Relaxed structures from a DFT study of these cases:
- dimethylbis(methylcyclopentadienyl)hafnium adsorbed on a full inhibitor layer of butanethiol (bound by BuSH + OH* → C4H9S* + H2O; 3.3 per nm²) on amorphous HfO2 with 6.7 OH per nm²
- the reaction [C4H9S]* + Hf(MeCp)2Me2 → Me* + [C4H9S]Hf(MeCp)2Me (Hf(MeCp)2Me2 = dimethylbis(methylcyclopentadienyl)hafnium) at a full inhibitor layer of butanethiol (bound by BuSH + OH* → C4H9S* + H2O; 3.3 per nm²) on amorphous HfO2 with 6.7 OH per nm²
- the reaction O-H* + Hf(MeCp)2Me2 → O-Hf(MeCp)2Me* + CH4 (Hf(MeCp)2Me2 = dimethylbis(methylcyclopentadienyl)hafnium) at a full inhibitor layer of butanethiol (bound by BuSH + OH* → C4H9S* + H2O; 3.3 per nm²) on amorphous HfO2 with 6.7 OH per nm²
- the reaction O-H* + Hf(MeCp)2Me2 → O-Hf(MeCp)Me2* + MeCpH (Hf(MeCp)2Me2 = dimethylbis(methylcyclopentadienyl)hafnium) at a full inhibitor layer of butanethiol (bound by BuSH + OH* → C4H9S* + H2O; 3.3 per nm²) on amorphous HfO2 with 6.7 OH per nm²
- dimethylbis(methylcyclopentadienyl)hafnium adsorbed on a full inhibitor layer of butanethiol (bound by BuSH + OH* → C4H9S* + H2O; 3.3 per nm²), less one molecule per cell, on amorphous HfO2 with 6.7 OH per nm²
- the reaction O-H* + Hf(MeCp)2Me2 → O-Hf(MeCp)2Me* + CH4 (Hf(MeCp)2Me2 = dimethylbis(methylcyclopentadienyl)hafnium) at a full inhibitor layer of butanethiol (bound by BuSH + OH* → C4H9S* + H2O; 3.3 per nm²), less one molecule per cell, on amorphous HfO2 with 6.7 OH per nm²
- the reaction [C4H9S]* + Hf(MeCp)2Me2 → Me* + [C4H9S]Hf(MeCp)2Me (Hf(MeCp)2Me2 = dimethylbis(methylcyclopentadienyl)hafnium) at a full inhibitor layer of butanethiol (bound by BuSH + OH* → C4H9S* + H2O; 3.3 per nm²), less one molecule per cell, on amorphous HfO2 with 6.7 OH per nm²
- the reaction O-H* + Hf(MeCp)2Me2 → O-Hf(MeCp)Me2* + MeCpH (Hf(MeCp)2Me2 = dimethylbis(methylcyclopentadienyl)hafnium) at a full inhibitor layer of butanethiol (bound by BuSH + OH* → C4H9S* + H2O; 3.3 per nm²), less one molecule per cell, on amorphous HfO2 with 6.7 OH per nm²

They can include metastable forms and reference structures, such as a clean host or a free molecule. Learned potentials proposed many of the starting structures, and made any amorphous part.

A slab (C29H62Hf29O59S4), relaxed in r2SCAN+rVV10 with the first 49 atoms held:
183
Lattice="11.0452 0 0 -0.3012 10.8186 0 0 0 35" pbc="T T F"
H 3.936 6.808 6
O 4.147 7.473 6.655
H 0.503 1.544 7.021
H 2.618 3.776 7.005
O 1.034 0.885 7.479
O 1.971 3.436 7.627
H 6.892 8.544 7.691
O 1.544 9.102 7.869
O 9.528 8.735 8.066
Hf 3.057 7.979 8.209
H 4.377 10.627 8.22
O 2.018 6.307 8.3
O 4.565 9.685 8.311
O 6.901 8.257 8.61
Hf -0.088 9.996 8.559
O 10.165 4.413 8.75
Hf 2.333 1.742 8.914
O 4.261 1.958 8.916
Hf 1.026 4.792 8.981
H 6.879 6.044 8.958
O 9.872 0.572 9.287
O 6.962 5.309 9.578
O 7.571 2.533 9.751
Hf 8.725 8.243 9.782
O 1.72 0.124 9.932
Hf 5.617 9.168 10.042
O 1.548 3.061 10.13
Hf 8.717 4.309 10.109
O 3.958 7.954 10.117
Hf 5.618 2.347 10.356
O 9.403 6.454 10.389
O 10.53 9.066 10.431
O 5.564 0.263 10.567
Hf 8.797 1.012 10.78
O 7.66 9.826 10.836
O 0.983 5.385 10.872
O 5.046 4.194 10.951
O 6.887 7.56 10.973
O 9.74 2.813 11.216
Hf 6.206 5.764 11.69
O 1.466 8.172 11.661
Hf 0.733 10.249 11.7
Hf -0.152 6.857 11.828
Hf 0.517 3.438 11.92
O 7.726 4.499 11.956
O 4.279 2.079 12.061
O 6.846 1.814 12.203
Hf 3.387 7.977 12.179
O 5.192 9.052 12.168
O 10 0.166 12.225
O 1.033 1.501 12.371
O 4.157 6.143 12.374
O 10.277 5.043 12.596
O 2.829 10.185 12.607
Hf 5.145 0.333 12.719
Hf 3.999 3.951 12.75
O 9.383 8.112 12.79
Hf 7.352 8.679 12.758
O 2.028 4.158 13.161
O 6.784 6.854 13.443
Hf 7.398 3.171 13.61
O 5.757 4.382 13.595
O 6.643 10.415 13.562
O 0.45 9.877 13.719
O 0.404 6.885 13.894
Hf 10.732 1.033 13.952
O 8.82 1.743 14.243
O 10.953 3.117 14.179
O 3.038 8.1 14.302
O 4.363 0.372 14.649
O 3.751 2.962 14.575
Hf 10.331 5.143 14.561
Hf 10.134 8.592 14.726
Hf 2.289 10.156 14.741
O 8.32 4.733 14.797
O 7.92 8.676 14.924
O 6.446 1.931 14.981
O 1.482 1.13 15.07
Hf 1.837 3.166 15.053
Hf 7.893 0.211 15.161
H 5.445 4.332 15.322
Hf 7.534 6.617 15.333
O 9.579 10.519 15.335
Hf 1.881 6.95 15.491
O 9.57 6.811 15.596
H 4.936 7.402 15.635
O 1.007 5.003 15.668
O 0.896 8.603 15.914
Hf 4.733 1.974 16.141
O 5.629 6.956 16.145
O 5.344 4.051 16.259
O 3.18 6.298 16.812
O 2.765 2.858 16.852
S 3.154 10.559 17.196
S 6.824 0.682 17.33
H 1.069 0.07 17.379
H 8.413 3.892 17.425
H 10.269 5.647 17.608
H 2.387 2.52 17.666
Hf 4.812 5.55 17.655
H 10.834 3.193 17.782
H 9.777 9.797 17.811
S 7.436 6.043 17.886
C 1.573 10.754 18.103
H 10.164 8.112 18.179
C 8.505 4.604 18.251
H 1.488 8.647 18.408
C 9.951 5.041 18.46
C 10.914 3.871 18.647
H 0.893 4.265 18.63
C 9.904 9.077 18.624
H 1.934 0.842 18.716
S 5.033 3.073 18.735
H 6.969 9.619 18.765
C 6.628 10.642 18.93
C 1.331 9.553 19.001
H 8.097 4.122 19.141
H 8.94 8.953 19.119
H 10.007 5.698 19.336
H 5.611 10.596 19.315
H 8.846 0.66 19.393
H 2.753 2.748 19.519
O 4.478 6.072 19.506
C -0.069 9.518 19.613
C 7.85 0.616 19.848
H 1.68 6.88 19.772
H 2.099 9.551 19.777
H 4.07 0.588 19.867
H 7.477 1.646 19.891
H 9.671 2.631 19.919
C 10.657 3.093 19.929
C 3.752 2.703 19.972
H 10.724 10.505 20.024
H 0.342 2.292 20.074
H 7.748 7.132 20.328
H -0.066 8.828 20.463
H 4.228 9.044 20.509
C 3.967 1.352 20.644
H 3.784 3.514 20.699
H 6.6 4.367 20.746
H 10.703 3.751 20.8
C 1.851 6.701 20.822
H 1.85 4.481 20.941
H 1.905 0.859 21.032
H 5.885 8.652 20.964
H 4.924 1.372 21.179
H 8.06 9.855 21.208
C 7.952 0.049 21.257
C 4.844 8.577 21.286
C 1.974 5.432 21.434
Hf 4.276 6.411 21.42
C 7.922 6.947 21.39
H 8.864 6.394 21.473
C 2.844 0.934 21.593
C 6.325 4.915 21.636
H 2.094 8.743 21.676
H 6.647 10.768 21.68
H 9.845 0.969 21.806
C 2.097 7.674 21.813
H 8.062 7.902 21.896
H 2.766 10.741 21.946
C 6.813 6.178 22.025
C 8.817 0.908 22.171
H 8.428 1.928 22.233
H 4.738 9.17 22.2
H 2.379 2.86 22.488
H 4.826 3.556 22.581
C 5.351 4.498 22.581
C 2.638 1.845 22.794
C 2.269 5.634 22.805
C 2.354 7.023 23.045
H 8.847 0.501 23.184
C 6.128 6.546 23.214
H 1.828 1.481 23.428
H 3.54 1.898 23.408
H 2.413 4.86 23.543
C 5.255 5.503 23.574
H 6.274 7.473 23.751
H 3.216 8.599 24.221
H 4.614 5.48 24.44
C 2.599 7.707 24.35
H 1.656 8.027 24.804
H 3.097 7.052 25.065

A slab (C16H46Hf28O59S4), relaxed in r2SCAN+rVV10 with the first 49 atoms held:
153
Lattice="11.0452 0 0 -0.3012 10.8186 0 0 0 30" pbc="T T F"
H 3.936 6.808 6
O 4.147 7.473 6.655
H 0.503 1.544 7.021
H 2.618 3.776 7.005
O 1.034 0.885 7.479
O 1.971 3.436 7.627
H 6.892 8.544 7.691
O 1.544 9.102 7.87
O 9.528 8.735 8.066
Hf 3.057 7.979 8.209
H 4.377 10.627 8.22
O 2.018 6.307 8.3
O 4.565 9.685 8.312
O 6.901 8.257 8.61
Hf -0.088 9.996 8.559
O 10.165 4.413 8.75
Hf 2.333 1.742 8.914
O 4.261 1.958 8.916
Hf 1.026 4.792 8.981
H 6.879 6.044 8.958
O 9.872 0.572 9.287
O 6.962 5.309 9.578
O 7.571 2.533 9.751
Hf 8.725 8.243 9.782
O 1.72 0.124 9.932
Hf 5.617 9.168 10.042
O 1.548 3.061 10.13
Hf 8.717 4.309 10.109
O 3.958 7.954 10.117
Hf 5.618 2.347 10.356
O 9.403 6.454 10.389
O 10.53 9.066 10.431
O 5.564 0.263 10.567
Hf 8.797 1.012 10.78
O 7.66 9.826 10.836
O 0.983 5.385 10.872
O 5.046 4.194 10.951
O 6.887 7.56 10.973
O 9.74 2.813 11.216
Hf 6.206 5.764 11.69
O 1.466 8.172 11.661
Hf 0.733 10.249 11.7
Hf -0.152 6.857 11.828
Hf 0.517 3.438 11.92
O 7.726 4.499 11.956
O 4.279 2.079 12.061
O 6.846 1.814 12.203
Hf 3.387 7.977 12.179
O 5.192 9.052 12.168
O 9.978 0.17 12.238
O 1.016 1.489 12.362
O 4.164 6.145 12.384
O 10.278 5.038 12.595
O 2.821 10.177 12.598
Hf 5.149 0.326 12.691
Hf 4.004 3.953 12.764
O 9.385 8.117 12.784
Hf 7.357 8.688 12.761
O 2.034 4.138 13.185
O 6.808 6.854 13.413
Hf 7.391 3.192 13.602
O 5.759 4.376 13.608
O 6.631 10.422 13.597
O 0.429 9.878 13.717
O 0.402 6.874 13.883
Hf 10.723 1.036 13.96
O -0.072 3.111 14.182
O 8.809 1.762 14.258
O 3.017 8.087 14.289
O 4.36 0.361 14.618
O 3.763 2.959 14.59
Hf 10.35 5.126 14.563
Hf 10.106 8.604 14.727
Hf 2.26 10.138 14.73
O 8.34 4.724 14.789
O 7.916 8.651 14.912
O 6.452 1.961 15.025
O 1.502 1.124 15.061
Hf 1.858 3.16 15.116
Hf 7.849 0.27 15.193
Hf 7.565 6.602 15.303
H 4.912 7.044 15.27
O 9.538 10.525 15.336
Hf 1.835 6.969 15.48
O 9.604 6.803 15.601
H 5.509 4.217 15.731
O 1.017 4.994 15.687
O 5.571 6.711 15.896
O 0.872 8.632 15.904
Hf 4.676 1.852 16.081
H 10.267 2.778 16.541
O 5.249 3.904 16.614
O 3.122 6.334 16.795
O 2.771 2.685 16.92
S 3.182 10.444 17.156
S 6.713 0.672 17.426
H 8.144 3.529 17.473
H 9.731 1.467 17.585
C 10.05 2.512 17.582
H 10.042 5.248 17.574
H 1.393 0.674 17.672
H 2.98 3.206 17.728
Hf 4.757 5.801 17.719
S 7.332 6.465 17.861
H -0.056 2.576 18.14
C 8.992 3.443 18.16
H 5.919 9.258 18.23
H 1.135 9.795 18.169
C 1.693 10.735 18.176
C 9.57 4.816 18.463
C 6.246 10.187 18.697
H 8.31 9.596 18.798
C 8.573 5.808 19.032
H 8.584 3.012 19.081
H 10.378 4.705 19.199
O 4.493 7.104 19.163
H 3.803 7.771 19.183
S 4.37 3.869 19.292
H 9.088 6.686 19.422
H 5.443 10.533 19.351
C 7.54 9.999 19.47
C 2.341 0.348 19.59
H 2.871 1.307 19.559
H 8.207 0.151 19.822
H 8.001 5.364 19.849
H 0.374 1.135 19.977
H 2.732 10.444 20.039
H 6.96 8.101 20.292
C 1.094 0.467 20.462
H 0.303 10.307 20.527
C 7.351 9.057 20.655
H 2.529 4.22 20.797
H 9.436 8.474 20.785
C 3.604 4.409 20.861
H 3.754 5.485 20.957
H 6.582 9.47 21.319
C 8.642 8.852 21.434
H 1.86 1.976 21.814
C 1.411 0.981 21.86
H 4.091 2.579 21.878
H 8.998 9.794 21.862
C 4.207 3.658 22.038
H 5.285 3.846 22.069
H 8.512 8.14 22.251
H 2.121 0.324 22.368
H 0.514 1.046 22.479
H 2.492 3.895 23.321
C 3.577 4.047 23.371
H 3.727 5.119 23.541
H 3.978 2.179 24.397
C 4.155 3.25 24.534
H 5.235 3.395 24.607
H 3.712 3.545 25.488

A slab (C30H66Hf29O59S4), relaxed in r2SCAN+rVV10 with the first 49 atoms held:
188
Lattice="11.0452 0 0 -0.3012 10.8186 0 0 0 35" pbc="T T F"
H 3.936 6.808 6
O 4.147 7.473 6.655
H 0.503 1.544 7.021
H 2.618 3.776 7.005
O 1.034 0.885 7.479
O 1.971 3.436 7.627
H 6.892 8.544 7.691
O 1.544 9.102 7.869
O 9.528 8.735 8.066
Hf 3.057 7.979 8.209
H 4.377 10.627 8.22
O 2.018 6.307 8.3
O 4.565 9.685 8.311
O 6.901 8.257 8.61
Hf -0.088 9.996 8.559
O 10.165 4.413 8.75
Hf 2.333 1.742 8.914
O 4.261 1.958 8.916
Hf 1.026 4.792 8.981
H 6.879 6.044 8.958
O 9.872 0.572 9.287
O 6.962 5.309 9.578
O 7.571 2.533 9.751
Hf 8.725 8.243 9.782
O 1.72 0.124 9.932
Hf 5.617 9.168 10.042
O 1.548 3.061 10.13
Hf 8.717 4.309 10.109
O 3.958 7.954 10.117
Hf 5.618 2.347 10.356
O 9.403 6.454 10.389
O 10.53 9.066 10.431
O 5.564 0.263 10.567
Hf 8.797 1.012 10.78
O 7.66 9.826 10.836
O 0.983 5.385 10.872
O 5.046 4.194 10.951
O 6.887 7.56 10.973
O 9.74 2.813 11.216
Hf 6.206 5.764 11.69
O 1.466 8.172 11.661
Hf 0.733 10.249 11.7
Hf -0.152 6.857 11.828
Hf 0.517 3.438 11.92
O 7.726 4.499 11.956
O 4.279 2.079 12.061
O 6.846 1.814 12.203
Hf 3.387 7.977 12.179
O 5.192 9.052 12.168
O 10 0.163 12.221
O 1.03 1.496 12.358
O 4.165 6.148 12.38
O 10.272 5.053 12.593
O 2.829 10.195 12.599
Hf 5.122 0.317 12.709
Hf 3.996 3.944 12.745
O 9.383 8.12 12.783
Hf 7.353 8.681 12.76
O 2.037 4.175 13.164
O 6.802 6.845 13.438
Hf 7.413 3.173 13.608
O 5.756 4.366 13.591
O 6.639 10.421 13.573
O 0.453 9.886 13.722
Hf 10.725 1.037 13.945
O 0.394 6.898 13.888
O -0.075 3.13 14.127
O 8.818 1.747 14.229
O 3.041 8.12 14.295
O 4.385 0.366 14.646
O 3.746 2.92 14.555
Hf 10.338 5.148 14.559
Hf 10.125 8.6 14.717
O 8.328 4.734 14.791
Hf 2.288 10.188 14.75
O 7.921 8.656 14.91
O 1.485 1.151 15.052
O 6.526 1.967 15.116
Hf 1.847 3.182 15.062
Hf 7.858 0.216 15.181
H 5.358 4.411 15.247
Hf 7.545 6.61 15.327
O 9.558 10.514 15.323
Hf 1.869 6.974 15.468
H 4.925 7.353 15.505
O 9.578 6.813 15.611
O 1.007 5.023 15.668
O 0.901 8.627 15.917
Hf 4.756 2.01 16.144
O 5.613 6.96 16.063
H 10.079 2.87 16.201
O 5.257 4.149 16.189
O 3.176 6.37 16.784
O 2.797 2.966 16.853
H 10.028 1.442 17.224
C 10.116 2.53 17.237
S 3.034 10.716 17.233
S 6.667 0.228 17.369
H 1.319 1.142 17.441
H 8.099 3.272 17.436
H 0.055 2.779 17.648
Hf 4.805 5.616 17.629
H 9.889 5.148 17.681
H 2.56 3.104 17.78
H 5.924 8.709 17.835
S 7.302 6.316 17.937
H 0.79 10.281 17.877
C 1.741 0.327 18.018
C 9.013 3.203 18.034
H 10.373 8.857 18.002
H 10.668 7.145 18.181
C 6.036 9.605 18.445
S 5.45 3.078 18.483
C 9.447 4.579 18.508
H 2.39 8.748 18.556
C 10.495 8.063 18.747
H 2.116 7.084 18.838
H 8.752 2.595 18.905
H 5.067 9.819 18.903
H 1.777 4.675 19.007
H 8.032 9.095 18.987
C 8.317 5.378 19.132
H 10.246 4.462 19.25
H 9.557 7.965 19.285
C 1.988 8.062 19.323
H 3.072 3.518 19.394
O 4.25 6.09 19.436
C 1.862 0.696 19.484
C 7.128 9.445 19.487
H 4.899 1.076 19.622
H 2.52 1.559 19.586
H 0.095 1.917 19.633
H 7.626 4.719 19.664
C 0.573 8.339 19.67
C 2.259 4.107 19.822
H 8.698 6.113 19.84
H 10.846 0.214 19.905
H 7.371 10.421 19.917
C 5.204 2.064 19.978
H 2.039 10.703 20.035
C 0.509 1.025 20.111
H 7.276 1.615 20.167
H 6.517 7.502 20.196
H 1.504 3.463 20.263
H 4.367 2.467 20.551
C 2.731 8.281 20.609
C 6.743 8.487 20.611
H 0.152 5.932 20.723
H 3.806 8.408 20.667
C 6.464 1.938 20.823
Hf 3.06 5.821 21.023
C 0.507 8.743 20.965
H 5.811 8.837 21.067
H 6.771 2.917 21.209
H 8.714 7.89 21.319
C 1.824 8.732 21.529
H 10.651 8.981 21.511
H 5.763 10.78 21.531
C 0.601 1.264 21.613
C 0.822 5.819 21.584
C 7.818 8.396 21.687
H 1.297 2.077 21.837
H 5.183 3.804 21.838
C 6.312 0.933 21.968
H 10.677 1.534 22.038
H 0.646 4.808 21.977
H 8.116 9.393 22.024
H 0.962 0.374 22.133
H 5.99 6.324 22.058
H 0.469 6.517 22.35
C 4.668 4.574 22.381
H 7.285 0.809 22.455
C 5.095 5.913 22.497
H 2.061 9.057 22.533
H 4.27 1.394 22.58
H 7.476 7.843 22.564
H 4.472 8.737 22.935
C 5.264 1.277 23.021
H 2.841 3.544 23.139
C 3.436 4.442 23.064
C 4.138 6.62 23.265
H 5.507 2.202 23.546
C 3.11 5.707 23.603
C 4.266 8.032 23.744
H 5.195 0.482 23.766
H 2.219 5.944 24.164
H 3.362 8.357 24.259
H 5.093 8.115 24.454

A slab (C24H58Hf29O59S4), relaxed in r2SCAN+rVV10 with the first 49 atoms held:
174
Lattice="11.0452 0 0 -0.3012 10.8186 0 0 0 35" pbc="T T F"
H 3.936 6.808 6
O 4.147 7.473 6.655
H 0.503 1.544 7.021
H 2.618 3.776 7.005
O 1.034 0.885 7.479
O 1.971 3.436 7.627
H 6.892 8.544 7.691
O 1.544 9.102 7.869
O 9.528 8.735 8.066
Hf 3.057 7.979 8.209
H 4.377 10.627 8.22
O 2.018 6.307 8.3
O 4.565 9.685 8.311
O 6.901 8.257 8.61
Hf -0.088 9.996 8.559
O 10.165 4.413 8.75
Hf 2.333 1.742 8.914
O 4.261 1.958 8.916
Hf 1.026 4.792 8.981
H 6.879 6.044 8.958
O 9.872 0.572 9.287
O 6.962 5.309 9.578
O 7.571 2.533 9.751
Hf 8.725 8.243 9.782
O 1.72 0.124 9.932
Hf 5.617 9.168 10.042
O 1.548 3.061 10.13
Hf 8.717 4.309 10.109
O 3.958 7.954 10.117
Hf 5.618 2.347 10.356
O 9.403 6.454 10.389
O 10.53 9.066 10.431
O 5.564 0.263 10.567
Hf 8.797 1.012 10.78
O 7.66 9.826 10.836
O 0.983 5.385 10.872
O 5.046 4.194 10.951
O 6.887 7.56 10.973
O 9.74 2.813 11.216
Hf 6.206 5.764 11.69
O 1.466 8.172 11.661
Hf 0.733 10.249 11.7
Hf -0.152 6.857 11.828
Hf 0.517 3.438 11.92
O 7.726 4.499 11.956
O 4.279 2.079 12.061
O 6.846 1.814 12.203
Hf 3.387 7.977 12.179
O 5.192 9.052 12.168
O 9.994 0.163 12.227
O 1.028 1.496 12.361
O 4.163 6.145 12.381
O 10.275 5.046 12.594
O 2.834 10.188 12.606
Hf 5.121 0.318 12.71
Hf 3.995 3.944 12.748
Hf 7.358 8.693 12.75
O 9.388 8.117 12.78
O 2.034 4.161 13.169
O 6.804 6.856 13.419
Hf 7.411 3.171 13.608
O 5.756 4.368 13.594
O 6.632 10.425 13.573
O 0.455 9.884 13.722
O 0.405 6.887 13.887
Hf 10.728 1.035 13.951
O 8.818 1.748 14.239
O -0.079 3.122 14.153
O 3.037 8.103 14.302
O 3.746 2.924 14.569
Hf 10.339 5.143 14.56
O 4.38 0.376 14.655
Hf 10.131 8.606 14.72
O 8.327 4.739 14.786
Hf 2.289 10.177 14.762
O 7.925 8.673 14.896
O 1.489 1.138 15.057
O 6.505 1.966 15.092
Hf 1.842 3.171 15.073
Hf 7.869 0.216 15.176
H 5.394 4.372 15.244
Hf 7.555 6.626 15.297
O 9.564 10.52 15.33
H 4.907 7.318 15.375
Hf 1.857 6.969 15.481
O 9.584 6.815 15.596
O 1.005 5.01 15.675
O 0.883 8.619 15.917
O 5.585 6.941 15.956
Hf 4.746 1.983 16.146
O 5.294 4.125 16.193
H 10.359 2.877 16.481
O 3.163 6.324 16.786
O 2.767 2.873 16.866
S 3.085 10.59 17.229
H 8.139 3.506 17.292
S 6.721 0.388 17.377
H 9.772 1.487 17.386
H 1.174 0.687 17.464
C 10.064 2.536 17.479
Hf 4.843 5.654 17.548
H 9.974 5.275 17.634
H 2.628 3.051 17.799
S 7.296 6.499 17.873
C 8.942 3.403 18.029
C 1.777 0.011 18.072
H 10.951 2.583 18.117
H 5.916 8.955 18.113
H 0.994 9.851 18.063
C 9.465 4.764 18.46
S 5.263 3.22 18.555
C 6.212 9.878 18.612
H 8.257 9.25 18.828
H 8.484 2.907 18.891
H 1.534 4.599 18.909
H 1.329 7.545 18.883
C 8.422 5.688 19.057
H 10.234 4.611 19.224
H 5.37 10.205 19.228
O 4.41 6.225 19.392
C 7.466 9.687 19.449
C 1.908 0.531 19.491
H 2.257 1.567 19.469
H 8.906 6.509 19.588
H 10.857 0.985 19.714
H 7.782 5.153 19.764
H 7.838 10.662 19.786
C 1.533 7.734 19.947
H 4.363 1.584 20.025
H 2.386 3.465 19.98
C 1.81 4.391 19.954
H 1.927 8.75 20.019
H 2.376 10.78 20.028
C 4.945 2.494 20.191
C 0.596 0.457 20.267
H 6.92 1.675 20.257
H 6.859 7.816 20.324
H -0.023 10.229 20.324
H 0.885 4.215 20.512
H 0.577 7.71 20.484
Hf 2.953 6.178 20.615
C 7.21 8.797 20.661
H 4.32 3.182 20.765
C 6.219 2.149 20.95
H 9.291 8.262 20.975
H 6.391 9.228 21.248
H 6.703 3.069 21.299
C 8.444 8.657 21.543
H 0.99 2.103 21.622
H 5.542 0.27 21.726
C 0.721 1.045 21.667
H 8.751 9.628 21.941
C 5.95 1.207 22.124
H 1.496 0.531 22.241
H 10.83 0.962 22.224
H 3.062 9.492 22.345
H 5.073 7.601 22.393
H 8.266 7.989 22.388
H 5.098 4.922 22.462
H 6.901 0.948 22.6
C 4.237 5.551 22.64
C 4.223 6.966 22.601
H 3.997 1.939 22.744
H 1.413 8.949 22.66
C 2.918 5.112 22.913
C 2.9 7.413 22.858
H 2.592 4.086 22.994
C 2.102 6.26 23.047
C 2.453 8.834 22.968
C 4.988 1.763 23.168
H 1.036 6.263 23.227
H 5.349 2.711 23.576
H 4.867 1.069 24.001
H 2.537 9.188 24

A slab (C16H46Hf28O59S4), relaxed in r2SCAN+rVV10 with the first 49 atoms held:
153
Lattice="11.0452 0 0 -0.3012 10.8186 0 0 0 30" pbc="T T F"
H 3.936 6.808 6
O 4.147 7.473 6.655
H 0.503 1.544 7.021
H 2.618 3.776 7.005
O 1.034 0.885 7.479
O 1.971 3.436 7.627
H 6.892 8.544 7.691
O 1.544 9.102 7.87
O 9.528 8.735 8.066
Hf 3.057 7.979 8.209
H 4.377 10.627 8.22
O 2.018 6.307 8.3
O 4.565 9.685 8.312
O 6.901 8.257 8.61
Hf -0.088 9.996 8.559
O 10.165 4.413 8.75
Hf 2.333 1.742 8.914
O 4.261 1.958 8.916
Hf 1.026 4.792 8.981
H 6.879 6.044 8.958
O 9.872 0.572 9.287
O 6.962 5.309 9.578
O 7.571 2.533 9.751
Hf 8.725 8.243 9.782
O 1.72 0.124 9.932
Hf 5.617 9.168 10.042
O 1.548 3.061 10.13
Hf 8.717 4.309 10.109
O 3.958 7.954 10.117
Hf 5.618 2.347 10.356
O 9.403 6.454 10.389
O 10.53 9.066 10.431
O 5.564 0.263 10.567
Hf 8.797 1.012 10.78
O 7.66 9.826 10.836
O 0.983 5.385 10.872
O 5.046 4.194 10.951
O 6.887 7.56 10.973
O 9.74 2.813 11.216
Hf 6.206 5.764 11.69
O 1.466 8.172 11.661
Hf 0.733 10.249 11.7
Hf -0.152 6.857 11.828
Hf 0.517 3.438 11.92
O 7.726 4.499 11.956
O 4.279 2.079 12.061
O 6.846 1.814 12.203
Hf 3.387 7.977 12.179
O 5.192 9.052 12.168
O 9.963 0.189 12.264
O 1.003 1.499 12.359
O 4.176 6.149 12.358
O 10.279 5.029 12.603
O 2.802 10.186 12.59
Hf 5.128 0.315 12.682
Hf 7.375 8.719 12.737
Hf 4.023 3.961 12.804
O 9.395 8.117 12.797
O 2.039 4.133 13.189
O 6.816 6.874 13.398
O 6.657 10.45 13.547
Hf 7.378 3.183 13.596
O 5.773 4.39 13.618
O 0.425 9.898 13.711
O 0.399 6.84 13.899
Hf 10.775 1.072 13.994
O 8.836 1.797 14.291
O -0.028 3.14 14.259
O 3.046 8.066 14.265
O 3.786 2.764 14.538
O 4.422 0.15 14.647
Hf 10.282 5.124 14.584
Hf 10.133 8.613 14.738
Hf 2.226 10.079 14.744
O 8.281 4.746 14.799
O 7.898 8.706 14.915
O 1.573 1.163 15.058
O 6.457 1.929 15.051
Hf 1.93 3.316 15.146
Hf 7.875 0.26 15.163
H 4.896 7.543 15.202
Hf 7.511 6.662 15.263
O 3.305 5.211 15.422
Hf 1.891 6.815 15.399
O 9.574 10.536 15.354
O 9.524 6.831 15.595
O 0.82 5.02 15.849
O 5.486 7.099 15.839
O 0.915 8.589 15.812
Hf 4.62 1.7 16
H 6.293 3.572 16.72
O 5.334 3.591 16.822
Hf 4.544 5.543 16.912
O 2.859 2.695 16.951
H 8.175 3.88 17.018
O 3.001 7.052 17.154
S 3.07 10.421 17.229
H 1.135 0.447 17.386
S 6.753 0.478 17.437
H 3.054 7.9 17.622
H 5.66 9.035 17.619
H 2.98 3.257 17.742
S 7.098 5.922 17.722
H 10.305 2.792 17.86
C 8.031 4.367 17.988
C 1.824 0.026 18.121
H 10.01 5.233 18.062
H 0.803 8.828 18.109
H 7.305 9.208 18.249
C 6.306 9.653 18.244
H 7.409 3.72 18.608
H 9.962 10.434 18.575
C 9.376 4.566 18.657
H 2.078 0.817 18.826
C 10.058 3.213 18.845
C 0.9 9.649 18.823
H 9.686 8.015 19.142
H 1.019 3.946 19.24
S 3.704 5.057 19.215
H 9.346 2.512 19.297
H 5.55 3.498 19.3
C 10.562 9.986 19.377
H 9.232 5.05 19.629
H 4.963 7.742 19.582
H 1.555 9.299 19.631
H 4.779 10.25 19.617
C 0.265 3.303 19.699
C 5.748 9.743 19.653
H 0.705 2.316 19.848
H 4.311 1.489 19.857
C 9.845 8.759 19.928
H 2.854 2.451 20.011
C 5.034 4.102 20.048
H 10.649 10.752 20.157
H 6.541 7.853 20.323
C 5.57 8.355 20.259
H 8.869 9.018 20.345
H 6.407 10.356 20.278
H 5.742 4.832 20.447
C 3.69 2.035 20.578
H 0.037 3.718 20.684
H 10.43 8.282 20.719
C 4.5 3.191 21.142
H 2.594 0.263 21.203
C 3.168 1.083 21.643
C 4.901 8.388 21.625
H 3.917 8.86 21.563
H 5.356 2.799 21.706
H 3.893 3.768 21.847
H 4.759 7.38 22.018
H 3.988 0.641 22.214
H 2.515 1.604 22.347
H 5.496 8.953 22.347
